Relaxed structures from a DFT study of an N vacancy near the interface of Si3N4 on the polar faces of Al0.25Ga0.75N

They can include metastable forms and reference structures, such as a clean host or a free molecule. Learned potentials proposed many of the starting structures, and made any amorphous part.

A periodic cell (Al20Ga55H21N145Si50, charge -1), relaxed in r2SCAN:
291
Lattice="11.4786 0 0 -0.4415 11.4701 0 -0.3003 -0.2072 23.7841" pbc="T T T"
H 7.284 10.38 0.039
N 10.238 1.217 0.479
N 0.063 6.632 0.514
N 9.2 4.417 0.675
N 7.03 1.986 0.791
N 3.859 2.716 0.849
N 0.78 3.532 0.837
N 6.111 5.024 0.765
N 10.605 9.695 0.824
N 4.397 11.104 0.82
N 3.127 5.81 0.944
N 8.339 7.381 0.913
N 5.285 8.047 0.912
N 2.161 8.921 0.891
N 1.673 0.43 0.975
N 7.53 10.437 1.022
Ga 8.779 2.509 1.244
Ga 1.853 7.136 1.3
Ga 10.185 7.875 1.319
Al 9.304 10.976 1.322
Ga 3.406 0.876 1.442
Al 0.445 1.686 1.364
Ga 5.717 3.187 1.402
Ga 10.987 4.896 1.389
Ga 7.859 5.584 1.435
Al 4.785 6.284 1.446
Al 0.926 10.159 1.383
Ga 6.597 0.284 1.464
Ga 2.606 4.114 1.459
Ga 7.016 8.65 1.531
Ga 3.875 9.323 1.456
N 9.257 10.95 3.242
N 0.378 1.772 3.277
N 8.816 2.525 3.256
N 10.984 4.854 3.303
N 10.129 7.85 3.285
N 0.87 10.103 3.342
N 6.566 0.221 3.402
N 3.522 0.958 3.394
N 5.687 3.326 3.359
N 2.6 4.058 3.407
N 7.846 5.554 3.361
N 4.849 6.335 3.37
N 1.757 7.098 3.379
N 6.98 8.62 3.447
N 3.947 9.333 3.432
Ga 1.706 0.45 3.904
Ga 10.123 1.25 3.941
Ga 7.025 2.026 3.937
Ga 9.226 4.297 3.941
Al 3.058 5.839 3.909
Al 2.164 8.862 3.931
Ga 10.579 9.659 3.923
Ga 3.924 2.755 3.982
Ga 0.826 3.531 3.959
Al 6.107 5.065 3.965
Ga 0.001 6.619 3.976
Ga 8.361 7.351 3.962
Al 5.241 8.091 4.001
Ga 7.489 10.437 3.967
Ga 4.372 11.138 4.028
N 3.017 5.844 5.847
N 1.709 0.47 5.892
N 10.112 1.233 5.898
N 7.005 1.965 5.909
N 3.911 2.756 5.929
N 0.789 3.551 5.919
N 9.267 4.304 5.897
N 6.123 5.045 5.854
N -0.021 6.561 5.938
N 8.352 7.362 5.906
N 5.212 8.129 5.89
N 2.18 8.857 5.874
N 10.548 9.654 5.883
N 7.44 10.458 5.925
N 4.386 11.136 5.99
Al 6.562 0.215 6.522
Ga 0.402 1.742 6.549
Ga 8.777 2.504 6.507
Ga 5.682 3.264 6.526
Ga 2.584 4.057 6.511
Al 10.996 4.809 6.512
Ga 7.888 5.562 6.484
Ga 4.788 6.323 6.503
Al 1.736 7.104 6.463
Ga 10.128 7.876 6.52
Ga 6.992 8.645 6.493
Al 3.903 9.367 6.498
Ga 0.852 10.146 6.522
Ga 9.228 10.918 6.536
Ga 3.468 0.966 6.551
N 6.543 0.215 8.431
N 10.996 4.791 8.412
N 7.83 5.554 8.424
N 1.73 7.098 8.365
N 6.949 8.626 8.442
N 3.926 9.329 8.398
N 3.428 1.003 8.522
N 0.423 1.701 8.527
N 8.763 2.502 8.452
N 5.636 3.285 8.487
N 2.616 4.007 8.478
N 4.832 6.315 8.468
N 10.11 7.912 8.467
N 0.852 10.193 8.511
N 9.218 10.915 8.492
Ga 9.203 4.313 9.014
Al 6.109 5.033 9.037
Ga -0.033 6.605 9.01
Ga 8.318 7.361 9.001
Al 5.223 8.091 9.012
Ga 4.312 11.132 9.047
Ga 10.093 1.235 9.1
Ga 6.983 1.997 9.081
Al 3.902 2.758 9.092
Ga 0.846 3.518 9.12
Ga 3.023 5.817 9.073
Ga 2.157 8.858 9.092
Ga 7.433 10.407 9.072
Al 1.723 0.453 9.156
Ga 10.567 9.693 9.175
N 9.187 4.309 10.937
N 6.121 5 10.931
N -0.026 6.641 10.937
N 8.334 7.38 10.912
N 5.199 8.085 10.902
N 10.065 1.292 11.047
N 3.898 2.765 10.995
N 2.957 5.841 11.025
N 7.425 10.406 11.036
N 4.256 11.045 10.993
N 1.686 0.453 11.088
N 7.031 1.976 11.055
N 0.813 3.494 11.122
N 2.171 8.803 11.066
N 10.553 9.753 11.201
Ga 10.958 4.863 11.506
Ga 4.775 6.271 11.541
Ga 6.97 8.593 11.547
Ga 6.459 0.161 11.578
Al 0.348 1.706 11.641
Al 8.778 2.574 11.56
Ga 5.665 3.23 11.621
Ga 7.853 5.616 11.559
Ga 10.087 7.9 11.589
Al 3.917 9.264 11.592
Ga 3.476 0.968 11.694
Al 1.659 7.069 11.66
Ga 9.123 11.021 11.746
Ga 2.596 4.058 11.77
Ga 0.937 10.114 11.853
H 0.223 1.512 13.22
H 3.745 1.133 13.278
N 6.073 -0.009 13.408
N 8.914 2.939 13.366
N 10.767 5.192 13.429
N 4.985 6.106 13.441
N 6.946 8.276 13.433
N 8.045 5.758 13.475
N 1.367 7.145 13.531
N 9.958 7.808 13.483
N 4.029 8.686 13.544
N 2.933 4.273 13.647
N 5.556 3.143 13.718
N 8.993 -0.01 13.79
N 1.558 9.825 13.801
H 6.527 3.39 13.942
H -0.042 4.529 13.853
Si 9.121 4.558 13.913
H 4.231 9.621 13.938
Si 8.355 7.401 13.985
Si 5.456 7.617 14.032
Si -0.243 6.83 14.09
Si 4.533 4.657 14.203
H 0.426 2.656 14.267
Si 2.355 8.334 14.307
H 9.301 10.973 14.342
Si 5.571 1.332 14.421
Si 8.806 1.715 14.543
Si 6.931 11.173 14.479
N 0.53 3.388 14.983
N 7.229 1.378 15.127
Si 2.152 3.897 15.109
Si 0.869 10.596 15.089
N 1.508 0.797 15.361
N 10.641 10.655 15.48
N 9.174 4.312 15.581
N 4.624 0.46 15.744
N 10.07 1.834 15.732
N 3.343 2.736 15.699
N 5.639 7.654 15.744
N 8.401 7.818 15.693
N -0.417 6.763 15.836
N 6.554 10.169 15.787
N 4.682 4.839 15.938
Si 10.589 3.45 16.003
N 2.765 8.029 15.999
Si -0.128 0.807 16.1
Si 3 1.173 16.127
H 9.007 5.097 16.196
N 1.935 5.244 16.24
Si 6.988 8.573 16.295
Si 9.755 7.539 16.699
Si 4.327 7.926 16.747
N 1.223 9.992 16.73
Si 4.517 3.346 16.821
Si 5.213 10.86 16.76
H 6.404 2.062 16.921
Si 0.477 5.739 16.978
Si 3.421 5.389 17.065
Si -0.43 10.19 17.107
N 11.055 4.192 17.444
Si 2.457 9.158 17.447
N 4.185 9.578 17.367
N 5.676 2.38 17.567
H 6.786 6.028 17.692
N 10.189 8.906 17.686
N -0.183 0.313 17.811
N 2.586 1.321 17.782
N 9.374 6.398 17.908
N 6.747 0.12 18.018
N 4.031 6.702 17.964
N 7.004 8.757 18.015
N 3.476 3.986 18.051
H 2.007 0.591 18.172
N 0.587 6.747 18.398
H 8.683 2.135 18.6
Si 7.906 5.981 18.645
Si 7.264 10.367 18.715
Si 2.678 2.699 18.791
Si 10.045 3.87 18.886
Si 5.844 1.302 19.014
N 9.63 2.194 18.962
Si 10.338 0.661 19.242
N 8.343 4.42 19.197
Si 10.56 6.488 19.191
N 2.06 8.85 19.191
N 8.867 10.696 19.26
Si 9.922 9.268 19.355
Si 6.453 8.111 19.605
Si 4.256 6.279 19.702
N 1.323 2.994 19.833
Si 1.574 7.252 19.772
N 4.997 -0.091 19.875
N 3.85 2.233 19.948
N 10.933 4.952 19.899
N 5.403 4.885 20.02
N 2.538 5.847 20.11
N 7.475 6.85 20.102
N 9.857 7.752 20.09
N 6.402 2.473 20.227
N 4.866 7.907 20.202
N 6.647 9.741 20.209
N -0.26 9.984 20.159
Si 7.102 4.042 20.301
N 2.149 0.246 20.398
Si 1.419 10.007 20.372
Si 1.122 4.633 20.457
Si 4.889 3.347 20.615
Si 3.77 0.685 20.692
Si 4.887 9.834 20.814
H -0.613 10.689 20.819
Si 1.138 1.559 20.921
N 10.99 0.941 20.982
N 0.626 7.327 21.327
Si 8.716 7.349 21.297
H 0.076 8.182 21.307
H 1.775 9.495 21.692
Si 7.409 10.105 21.775
N 8.458 0.304 21.99
N 7.353 4.311 22.035
N 8.328 8.747 22.146
N 0.788 4.824 22.166
N 9.555 6.013 22.187
N 4.507 3.622 22.268
H 7.642 0.79 22.38
N 4.078 0.91 22.358
Si 9.858 1.278 22.379
N 1.68 2.278 22.398
N 10.136 3.047 22.379
H 5.464 6.118 22.385
N 5.764 10.211 22.383
Si -0.157 6.234 22.491
Si 8.97 4.401 22.686
Si 5.767 4.736 22.801
Si 3.43 2.391 22.923
Si 0.395 3.353 22.901
Si 4.229 10.831 22.858
H 10.268 9.463 23.584
H 7.987 7.322 23.686
H 4.997 7.887 23.676

A periodic cell (Al20Ga55H21N145Si50, charge -3), relaxed in r2SCAN:
291
Lattice="11.4786 0 0 -0.4415 11.4701 0 -0.3003 -0.2072 23.7841" pbc="T T T"
H 7.24 10.497 0.05
Ga 3.684 9.228 0.263
N 10.245 1.225 0.491
N 0.044 6.629 0.527
N 9.205 4.451 0.68
N 5.275 8.012 0.747
N 7.077 2.054 0.825
N 3.846 2.738 0.848
N 0.775 3.534 0.844
N 6.107 5.047 0.777
N 10.589 9.717 0.85
N 8.302 7.426 0.929
N 1.698 0.438 1.021
N 3.108 5.82 0.962
N 2.062 8.87 0.988
N 7.509 10.478 1.03
N 4.495 11.328 0.985
Ga 8.809 2.552 1.26
Ga 10.162 7.892 1.32
Al 9.284 10.99 1.33
Al 0.456 1.686 1.375
Ga 5.71 3.2 1.403
Ga 10.986 4.905 1.393
Ga 7.85 5.617 1.436
Al 4.765 6.319 1.444
Ga 1.817 7.101 1.386
Al 0.916 10.178 1.437
Ga 3.439 0.888 1.512
Ga 2.608 4.114 1.458
Ga 6.92 8.703 1.513
Ga 6.633 0.371 1.55
N 0.373 1.784 3.296
N 8.827 2.549 3.284
N 10.982 4.865 3.313
N 10.118 7.861 3.295
N 9.249 10.961 3.257
N 5.682 3.343 3.375
N 2.596 4.074 3.419
N 7.843 5.569 3.368
N 4.842 6.351 3.373
N 1.739 7.096 3.42
N 6.96 8.641 3.438
N 0.852 10.118 3.376
N 6.598 0.261 3.484
N 3.506 0.992 3.46
N 3.931 9.346 3.691
Ga 1.704 0.461 3.925
Ga 9.226 4.318 3.95
Al 3.057 5.853 3.921
Al 2.186 8.884 3.916
Ga 10.569 9.669 3.935
Ga 10.12 1.261 3.953
Ga 7.031 2.06 3.966
Ga 3.921 2.776 4.004
Ga 0.824 3.543 3.964
Al 6.099 5.084 3.963
Ga -0.016 6.63 3.993
Ga 8.339 7.376 3.95
Al 5.214 8.123 4.013
Ga 7.481 10.446 3.986
Ga 4.37 11.131 4
N 1.699 0.477 5.92
N 10.108 1.24 5.917
N 7.01 1.988 5.943
N 0.783 3.558 5.933
N 9.266 4.315 5.912
N 6.123 5.048 5.86
N 3.015 5.852 5.864
N 8.353 7.369 5.906
N 5.246 8.099 5.928
N 2.127 8.852 5.906
N 10.533 9.661 5.9
N 3.907 2.777 5.957
N -0.034 6.56 5.958
N 7.439 10.458 5.951
N 4.39 11.178 6.021
Al 3.898 9.374 6.379
Al 6.556 0.227 6.522
Ga 8.779 2.516 6.519
Ga 5.68 3.274 6.536
Ga 2.579 4.068 6.52
Al 10.991 4.813 6.522
Ga 7.884 5.573 6.483
Ga 4.791 6.324 6.513
Al 1.724 7.112 6.47
Ga 10.122 7.882 6.523
Ga 6.995 8.644 6.506
Ga 0.842 10.146 6.531
Ga 9.22 10.923 6.547
Ga 3.47 0.973 6.55
Ga 0.399 1.747 6.558
N 6.55 0.218 8.443
N 10.992 4.792 8.425
N 7.828 5.556 8.43
N 1.724 7.092 8.377
N 3.922 9.328 8.357
N 3.422 1.008 8.534
N 0.419 1.704 8.543
N 8.764 2.506 8.469
N 5.634 3.287 8.503
N 2.609 4.008 8.492
N 4.827 6.308 8.484
N 10.107 7.913 8.478
N 6.955 8.626 8.46
N 0.845 10.198 8.529
N 9.219 10.918 8.508
Ga 9.199 4.316 9.02
Al 6.107 5.034 9.043
Ga -0.037 6.607 9.014
Ga 8.316 7.361 9.007
Al 5.213 8.098 8.988
Ga 4.308 11.121 9.013
Ga 10.092 1.235 9.108
Ga 6.981 1.997 9.083
Al 3.898 2.756 9.092
Ga 0.841 3.518 9.126
Ga 3.018 5.817 9.075
Ga 2.167 8.863 9.068
Ga 7.432 10.408 9.075
Al 1.723 0.454 9.159
Ga 10.566 9.693 9.182
N 9.184 4.305 10.946
N 6.122 4.997 10.937
N -0.031 6.636 10.943
N 8.334 7.372 10.918
N 5.196 8.084 10.889
N 3.897 2.763 10.997
N 2.95 5.837 11.028
N 7.426 10.399 11.042
N 4.255 11.039 10.978
N 1.688 0.452 11.098
N 10.062 1.285 11.057
N 7.031 1.971 11.062
N 0.806 3.487 11.131
N 2.17 8.802 11.06
N 10.553 9.749 11.213
Ga 10.956 4.86 11.513
Ga 4.771 6.271 11.53
Ga 6.964 8.585 11.542
Ga 6.455 0.151 11.569
Al 0.346 1.698 11.646
Al 8.776 2.568 11.564
Ga 5.665 3.225 11.621
Ga 7.851 5.612 11.567
Ga 10.085 7.896 11.594
Al 3.916 9.261 11.582
Ga 3.484 0.961 11.681
Al 1.656 7.07 11.656
Ga 2.59 4.053 11.763
Ga 9.121 11.013 11.753
Ga 0.94 10.11 11.857
H 0.22 1.483 13.222
H 3.786 1.128 13.276
N 6.067 -0.037 13.398
N 8.92 2.925 13.37
N 10.767 5.184 13.436
N 4.972 6.095 13.429
N 6.943 8.254 13.426
N 8.045 5.746 13.482
N 1.362 7.147 13.526
N 9.955 7.798 13.485
N 4.03 8.677 13.535
N 2.92 4.25 13.636
N 5.55 3.129 13.706
N 8.993 -0.03 13.793
N 1.558 9.827 13.804
H 6.518 3.375 13.942
H -0.044 4.517 13.86
Si 9.121 4.545 13.919
H 4.238 9.609 13.931
Si 8.354 7.391 13.991
Si 5.453 7.6 14.03
Si -0.244 6.824 14.097
Si 4.52 4.641 14.184
H 0.402 2.617 14.264
Si 2.356 8.332 14.303
H 9.298 10.952 14.348
Si 5.547 1.304 14.406
Si 8.803 1.694 14.542
Si 6.923 11.15 14.473
N 0.514 3.357 14.97
N 7.219 1.359 15.104
Si 2.139 3.859 15.095
Si 0.872 10.589 15.103
N 1.503 0.789 15.382
N 10.646 10.635 15.498
N 9.166 4.294 15.584
N 10.059 1.811 15.739
N 3.345 2.707 15.682
N 5.64 7.624 15.738
N 8.404 7.81 15.694
N 4.628 0.438 15.756
N -0.423 6.754 15.836
N 6.544 10.133 15.762
N 4.663 4.819 15.905
Si 10.581 3.428 16.006
N 2.767 8.026 15.98
Si -0.137 0.787 16.124
Si 3.001 1.155 16.149
H 9.007 5.078 16.204
N 1.903 5.207 16.214
Si 6.984 8.548 16.307
Si 9.757 7.54 16.71
Si 4.323 7.885 16.743
N 1.242 9.988 16.739
H 6.451 2.099 16.8
Si 4.527 3.331 16.8
Si 5.231 10.833 16.768
Si 3.391 5.353 17.023
Si 0.459 5.715 16.981
Si -0.411 10.177 17.131
N 11.04 4.173 17.442
N 4.201 9.547 17.369
N 5.763 2.422 17.491
Si 2.465 9.127 17.452
H 6.791 6.021 17.695
N 10.205 8.895 17.703
N -0.196 0.297 17.825
N 2.621 1.329 17.802
N 9.378 6.4 17.913
N 3.978 6.65 17.911
N 6.855 0.11 17.958
N 3.482 3.959 18.023
N 7 8.719 18.018
H 2.149 0.561 18.257
N 0.581 6.716 18.394
H 8.717 2.109 18.521
Si 7.91 5.989 18.651
Si 7.281 10.313 18.718
Si 2.665 2.71 18.82
Si 6.015 1.363 18.913
Si 10.037 3.854 18.9
N 9.625 2.174 18.971
N 8.342 4.417 19.18
Si 10.558 6.484 19.204
N 2.057 8.794 19.158
Si 10.334 0.641 19.272
N 8.876 10.655 19.3
Si 9.968 9.259 19.387
Si 4.266 6.148 19.642
Si 6.358 8.049 19.64
N 5.048 0.159 19.696
N 1.235 2.976 19.785
Si 1.604 7.203 19.759
N 10.91 4.947 19.907
N 5.411 4.797 19.985
N 3.7 2.326 20.099
N 2.517 5.756 20.074
N 7.49 6.844 20.104
N 9.87 7.749 20.115
N 6.439 2.47 20.191
N 4.847 7.644 20.156
N 6.55 9.727 20.18
N -0.185 9.954 20.163
N 2.151 0.244 20.345
Si 7.094 4.063 20.287
Si 1.527 9.988 20.37
Si 1.099 4.606 20.451
Si 4.908 3.291 20.639
Si 3.775 0.689 20.66
Si 4.815 10.141 20.691
H -0.532 10.666 20.817
Si 1.14 1.55 20.9
N 10.992 0.921 20.987
N 0.658 7.305 21.323
Si 8.693 7.362 21.299
H 0.141 8.18 21.297
H 1.84 9.487 21.706
Si 7.315 10.129 21.759
N 8.457 0.31 21.981
N 7.364 4.306 22.03
N 8.236 8.759 22.124
N 0.772 4.813 22.167
N 9.552 6.03 22.196
H 7.641 0.81 22.349
N 4.025 0.855 22.348
N 4.573 3.563 22.303
H 5.461 6.069 22.339
N 5.705 10.438 22.308
Si 9.854 1.272 22.381
N 1.662 2.272 22.388
N 10.128 3.043 22.384
Si -0.155 6.234 22.497
Si 8.972 4.41 22.686
Si 5.784 4.712 22.816
Si 3.428 2.358 22.917
Si 0.388 3.342 22.905
Si 4.22 10.871 23.058
H 5.264 7.614 23.566
H 10.294 9.497 23.61
H 7.953 7.365 23.7

A periodic cell (Al20Ga55H21N145Si50, net moment 1 μB), relaxed in r2SCAN:
291
Lattice="11.4786 0 0 -0.4415 11.4701 0 -0.3003 -0.2072 23.7841" pbc="T T T"
H 7.41 10.485 0.08
N 10.232 1.217 0.496
N 0.074 6.651 0.496
N 9.206 4.446 0.691
N 6.088 5.042 0.739
N 3.864 2.723 0.825
N 10.622 9.712 0.836
N 7.061 2.056 0.884
N 0.768 3.546 0.851
N 3.13 5.829 0.921
N 8.342 7.4 0.918
N 5.293 8.082 0.921
N 2.184 8.952 0.882
N 4.445 11.202 0.936
N 1.686 0.453 1.001
N 7.561 10.464 1.075
Ga 8.815 2.557 1.295
Ga 1.868 7.167 1.294
Ga 10.192 7.89 1.321
Al 0.45 1.701 1.385
Ga 5.708 3.227 1.437
Ga 10.997 4.93 1.4
Ga 7.848 5.606 1.432
Al 4.779 6.319 1.442
Ga 3.894 9.386 1.44
Al 0.948 10.179 1.398
Al 9.339 10.99 1.373
Ga 3.406 0.908 1.5
Ga 2.607 4.137 1.45
Ga 7.024 8.671 1.549
Ga 6.675 0.347 1.592
N 0.385 1.793 3.294
N 8.837 2.553 3.294
N 10.993 4.883 3.31
N 10.139 7.872 3.287
N 9.278 10.971 3.278
N 3.527 0.993 3.436
N 5.684 3.357 3.383
N 2.606 4.084 3.399
N 7.845 5.576 3.359
N 4.852 6.364 3.366
N 1.768 7.126 3.373
N 3.959 9.369 3.431
N 0.884 10.125 3.353
N 6.602 0.255 3.491
N 6.992 8.649 3.46
Ga 1.71 0.471 3.93
Al 3.063 5.865 3.913
Al 2.182 8.887 3.936
Ga 10.599 9.674 3.943
Ga 10.138 1.274 3.977
Ga 7.041 2.075 3.981
Ga 3.923 2.789 4.011
Ga 0.832 3.556 3.966
Ga 9.236 4.333 3.957
Al 6.108 5.099 3.978
Ga 0.014 6.647 3.981
Ga 8.37 7.373 3.967
Al 5.246 8.122 4.005
Ga 7.516 10.452 4.015
Ga 4.382 11.165 4.051
N 3.022 5.868 5.849
N 1.714 0.493 5.912
N 10.12 1.256 5.925
N 7.012 2 5.941
N 0.794 3.575 5.926
N 9.273 4.333 5.909
N 6.127 5.074 5.864
N -0.013 6.586 5.942
N 8.36 7.385 5.909
N 5.219 8.155 5.894
N 2.189 8.881 5.88
N 10.559 9.674 5.899
N 3.915 2.784 5.951
N 7.454 10.477 5.959
N 4.393 11.162 6.009
Al 6.57 0.241 6.537
Ga 8.787 2.533 6.528
Ga 5.686 3.296 6.544
Ga 2.586 4.085 6.522
Al 11.003 4.835 6.519
Ga 7.893 5.589 6.493
Ga 4.791 6.352 6.508
Al 1.741 7.13 6.467
Ga 10.135 7.897 6.529
Ga 6.998 8.662 6.505
Al 3.911 9.392 6.507
Ga 0.862 10.166 6.537
Ga 3.474 0.991 6.565
Ga 0.41 1.767 6.566
Ga 9.242 10.938 6.558
N 6.548 0.237 8.444
N 10.998 4.814 8.417
N 7.834 5.579 8.431
N 1.731 7.122 8.367
N 3.93 9.353 8.408
N 3.432 1.027 8.538
N 0.428 1.722 8.543
N 8.767 2.525 8.47
N 5.638 3.309 8.502
N 2.616 4.03 8.486
N 4.834 6.341 8.473
N 10.112 7.934 8.476
N 6.954 8.645 8.451
N 0.858 10.216 8.527
N 9.226 10.935 8.509
Ga 9.204 4.338 9.019
Al 6.113 5.059 9.038
Ga -0.032 6.628 9.013
Ga 8.322 7.383 9.011
Al 5.228 8.116 9.016
Ga 4.319 11.154 9.05
Ga 10.097 1.255 9.11
Ga 6.985 2.018 9.091
Al 3.904 2.783 9.095
Ga 0.845 3.541 9.123
Ga 3.023 5.842 9.068
Ga 2.162 8.879 9.096
Ga 7.438 10.426 9.075
Al 1.729 0.475 9.168
Ga 10.572 9.711 9.185
N 9.181 4.33 10.942
N 6.122 5.026 10.93
N -0.031 6.66 10.94
N 8.335 7.403 10.924
N 5.205 8.115 10.905
N 3.899 2.788 11.004
N 2.955 5.861 11.018
N 7.43 10.424 11.038
N 4.259 11.067 11.004
N 1.699 0.478 11.117
N 10.065 1.308 11.057
N 7.027 1.989 11.068
N 0.805 3.512 11.122
N 2.174 8.82 11.069
N 10.558 9.772 11.214
Ga 10.952 4.883 11.503
Ga 4.774 6.3 11.518
Ga 6.469 0.168 11.587
Al 0.344 1.728 11.648
Al 8.775 2.593 11.556
Ga 5.673 3.261 11.62
Ga 7.851 5.64 11.564
Ga 10.087 7.92 11.599
Ga 6.974 8.617 11.556
Al 3.917 9.283 11.596
Ga 3.496 0.994 11.663
Al 1.656 7.084 11.653
Ga 9.123 11.037 11.748
Ga 2.581 4.082 11.752
Ga 0.94 10.125 11.857
H 0.206 1.529 13.223
H 3.922 1.203 13.312
N 6.056 -0.059 13.413
N 8.904 2.955 13.361
N 10.754 5.201 13.427
N 4.973 6.143 13.414
N 8.033 5.782 13.485
N 1.359 7.144 13.524
N 9.956 7.822 13.496
N 6.948 8.314 13.451
N 4.023 8.7 13.547
N 2.902 4.295 13.628
N 5.538 3.184 13.697
N 8.959 0 13.803
H -0.057 4.533 13.843
N 1.562 9.825 13.796
H 6.504 3.421 13.948
Si 9.106 4.573 13.909
H 4.215 9.639 13.935
Si 8.352 7.423 13.997
Si 5.455 7.641 14.023
Si 4.503 4.697 14.149
Si -0.249 6.831 14.087
H 0.401 2.651 14.237
Si 5.471 1.314 14.342
Si 2.352 8.323 14.295
H 9.271 10.985 14.347
Si 8.769 1.724 14.521
Si 6.899 11.192 14.508
N 0.512 3.373 14.967
N 7.176 1.403 15.096
Si 2.133 3.889 15.087
Si 0.842 10.583 15.072
N 1.467 0.789 15.336
N 10.614 10.633 15.471
N 9.159 4.312 15.576
N 10.024 1.823 15.732
N 3.342 2.719 15.652
N 5.644 7.678 15.738
N 8.396 7.843 15.713
N 4.588 0.461 15.753
N -0.423 6.744 15.832
N 4.628 4.886 15.873
N 6.548 10.239 15.881
Si 10.568 3.433 15.98
N 2.754 7.967 15.985
Si -0.172 0.786 16.084
Si 2.963 1.161 16.087
H 9.022 5.104 16.189
N 1.911 5.183 16.274
Si 6.98 8.608 16.3
H 6.56 2.193 16.628
Si 4.561 3.378 16.685
Si 9.765 7.54 16.7
Si 4.319 7.89 16.736
N 1.208 9.967 16.697
Si 5.114 10.851 16.784
Si 0.441 5.691 16.975
Si 3.405 5.351 17.06
Si -0.437 10.171 17.098
N 5.904 2.593 17.327
N 4.142 9.537 17.348
N 11.03 4.145 17.435
Si 2.415 9.086 17.402
H 6.805 6.008 17.643
N 2.546 1.267 17.737
N 10.19 8.892 17.696
N -0.215 0.289 17.796
N 9.397 6.389 17.903
N 3.577 3.906 18.024
N 4.055 6.645 17.956
N 6.953 8.785 18.028
H 1.853 0.612 18.074
N 6.463 0.127 18.223
H 8.929 2.075 18.201
N 0.562 6.664 18.393
Si 7.935 5.947 18.588
Si 5.952 1.694 18.784
Si 2.799 2.592 18.753
Si 7.173 10.389 18.789
N 9.627 2.15 18.942
Si 10.052 3.828 18.888
N 2.015 8.72 19.083
N 8.377 4.418 19.187
Si 10.56 6.44 19.218
Si 10.329 0.62 19.26
N 8.817 10.67 19.291
Si 9.976 9.258 19.369
Si 6.478 8.033 19.554
N 4.229 1.915 19.669
Si 4.246 6.16 19.67
Si 1.56 7.194 19.724
N 1.564 2.977 19.9
N 10.971 4.874 19.903
N 5.409 4.802 20.003
N 2.545 5.791 20.08
N 7.486 6.782 20.06
N 9.856 7.738 20.11
N -0.135 9.971 20.075
N 6.549 2.503 20.18
N 4.898 7.74 20.217
N 6.546 9.672 20.233
N 3.682 10.409 20.227
Si 7.144 4.117 20.314
Si 1.67 10.011 20.276
N 2.09 0.321 20.367
Si 1.187 4.6 20.463
Si 4.977 3.224 20.59
Si 3.744 0.484 20.661
Si 4.852 9.41 20.817
H -0.458 10.609 20.803
Si 1.107 1.555 20.938
N 10.94 0.949 20.981
N 0.647 7.282 21.295
Si 8.707 7.298 21.292
H 0.166 8.179 21.285
H 1.797 9.47 21.64
Si 7.277 9.994 21.818
N 7.335 4.338 22.049
N 8.365 0.182 22.088
N 4.491 3.52 22.197
N 0.794 4.789 22.166
N 9.562 5.981 22.172
N 8.203 8.649 22.155
N 4.065 0.855 22.291
H 5.343 6.064 22.331
Si 9.803 1.23 22.407
N 1.64 2.234 22.437
N 10.094 3.017 22.397
N 5.489 9.961 22.36
H 7.578 0.682 22.538
Si -0.143 6.215 22.478
Si 8.963 4.39 22.708
Si 5.722 4.714 22.781
Si 3.384 2.34 22.91
Si 0.367 3.334 22.92
Si 5.199 -0.142 23.135
H 10.311 9.502 23.597
H 7.979 7.359 23.692
H 5.023 7.946 23.687
